Relaxed surfaces of Ag2SiSeS2 (Imm2)

Miller indices refer to the conventional cell with roughly a = 3.8 Å, b = 11.7 Å, c = 6.1 Å. A slab's termination, or an adsorbate's site, needn't be the most stable one. Unless it was free, the lattice is the bulk crystal's, which may come from another functional.

A (010) slab (6 Ag, 6 S, 3 Se and 3 Si atoms), relaxed in r2SCAN+rVV10:
18
Lattice="3.7502 0 0 0 6.0973 0 0 0 29.8821" pbc="T T F"
S 1.875 4.336 7.247
Ag 0 5.838 7.943
Si 1.875 3.391 9.075
Se 0 1.927 9.201
S 1.875 4.447 10.881
Ag 0 0.026 11.078
Ag 1.875 3.093 12.986
S 0 1.394 13.17
Si 0 0.31 14.941
Se 1.875 4.918 14.941
S 0 1.394 16.712
Ag 1.875 3.093 16.896
Ag 0 0.026 18.804
S 1.875 4.447 19.001
Se 0 1.927 20.681
Si 1.875 3.391 20.807
Ag 0 5.838 21.939
S 1.875 4.336 22.635

A (100) slab (12 Ag, 12 S, 6 Se and 6 Si atoms), relaxed in r2SCAN+rVV10:
36
Lattice="6.0973 0 0 0 11.6239 0 0 0 23.7755" pbc="T T F"
S 1.246 1.74 6.742
S 1.246 9.884 6.742
Se 1.886 5.812 7.15
Si 0.623 0 7.599
Ag 0.367 3.863 7.849
Ag 0.367 7.761 7.849
Ag 2.62 2.051 8.818
Ag 2.62 9.573 8.818
Si 3.233 5.812 8.929
S 4.288 3.97 8.981
S 4.288 7.654 8.981
Se 5.001 0 9.135
Ag 0.011 3.82 10.775
Ag 0.011 7.804 10.775
Se 1.869 5.812 10.931
Si 0.319 0 11.037
S 1.471 1.754 11.011
S 1.471 9.87 11.011
Si 3.368 5.812 12.738
Se 4.918 0 12.844
S 4.519 4.058 12.764
S 4.519 7.566 12.764
Ag 3.059 1.992 13.001
Ag 3.059 9.632 13.001
Se 1.953 5.812 14.64
Si 0.185 0 14.846
S 1.24 1.842 14.795
S 1.24 9.782 14.795
Ag 5.669 3.761 14.958
Ag 5.669 7.863 14.958
Ag 3.415 1.949 15.926
Ag 3.415 9.675 15.926
Si 3.672 5.812 16.176
Se 4.935 0 16.626
S 4.295 4.072 17.034
S 4.295 7.552 17.034

A (110) slab (8 Ag, 8 S, 4 Se and 4 Si atoms), relaxed in r2SCAN+rVV10 with the first 9 atoms held:
24
Lattice="6.0973 0 0 -3.0487 6.1069 0 0 0 28.029" pbc="T T F"
Se 1.839 5.531 11.361
Ag 3.05 1.26 11.954
S 4.403 3.266 12.601
Si 3.325 4.955 13.146
S 1.355 0.538 13.691
Ag 0.001 2.544 14.338
Se 1.839 4.38 14.93
Ag 3.05 0.109 15.523
S 4.403 2.115 16.17
Se 5.109 0.819 7.704
Ag 0.166 5.449 8.2
S -1.879 4.492 8.858
Ag 3.343 2.118 9.057
Si 0.168 0.135 9.522
S 1.244 1.809 10.217
Ag -0.184 3.877 10.653
Si 3.254 3.769 16.735
S -1.837 5.539 17.241
Ag 5.458 0.965 18.138
Se 1.821 3.074 18.436
Ag -0.802 5.082 19.414
Si 3.534 2.509 19.92
S 4.065 0.537 20.145
S -1.916 3.885 21.224

A (011) slab (12 Ag, 12 S, 6 Se and 6 Si atoms), relaxed in r2SCAN+rVV10 with the first 16 atoms held:
36
Lattice="6.8256 0 0 -2.0605 7.2118 0 0 0 30.5987" pbc="T T F"
Ag 6.03 1.723 12.6
Ag 5 5.329 12.6
Se 1.668 2.427 13.331
Se 0.638 6.033 13.331
Si 2.847 0.813 14.647
Si 1.817 4.419 14.647
S 4.84 1.383 14.777
S 3.81 4.989 14.777
Ag 5.213 3.44 16.207
Ag 4.183 7.045 16.207
S 1.817 0.519 16.426
S 0.787 4.125 16.426
Ag 1.928 2.501 17.999
Ag 0.898 6.107 17.999
Se 4.391 3.205 18.73
Se 3.361 6.811 18.73
Se 5.786 1.565 7.927
Se 4.721 5.288 7.987
Ag 3.482 1.087 8.724
S 1.179 4.073 8.882
Si -0.847 3.663 9.134
Si 4.664 7.118 9.42
S 1.721 0.574 10.222
Ag 1.316 5.875 10.502
Ag 2.591 3.143 10.724
S 5.073 3.384 11.022
S 3.506 6.852 11.158
Si 5.547 1.619 20.06
Si 4.498 5.154 20.059
S 0.721 2.148 20.193
S -0.34 5.773 20.171
Ag 1.417 4.366 21.131
Ag 2.499 0.668 21.157
S 4.569 1.692 21.941
S 3.715 4.571 21.937
Ag 2.979 6.7 22.37

A (121) slab (10 Ag, 10 S, 5 Se and 5 Si atoms), relaxed in r2SCAN+rVV10 with the first 10 atoms held:
30
Lattice="6.8256 0 0 1.6931 6.9552 0 0 0 27.7016" pbc="T T F"
S 6.702 0.865 11.709
Ag 2.275 1.467 12.103
S 2.649 3.874 12.799
Si 4.642 4.334 13.159
Se 4.79 6.611 13.876
Ag 5.561 0.667 13.962
S 5.672 3.138 14.509
Ag 1.245 3.74 14.903
S 1.618 6.146 15.598
Si 3.612 6.607 15.958
S 6.933 5.906 6.867
Si 8.313 6.684 8.109
Se 6.757 2.055 8.272
S 3.073 5.567 8.825
Ag 5.718 6.213 8.996
Ag 2.204 3.231 9.051
S 3.718 1.501 10.017
Si 5.696 2.106 10.385
Se 5.854 4.351 11.043
Ag 1.621 5.371 11.029
Se 2.025 1.895 16.665
Ag 4.429 2.994 16.821
S 4.705 5.438 17.284
Ag 7.188 5.78 17.838
S 5.761 1.394 18.208
Si 0.865 1.974 18.861
Ag 2.959 5.371 19.068
Ag 3.892 1.143 19.613
Se 7.726 4.051 19.693
S 1.667 0.643 20.265
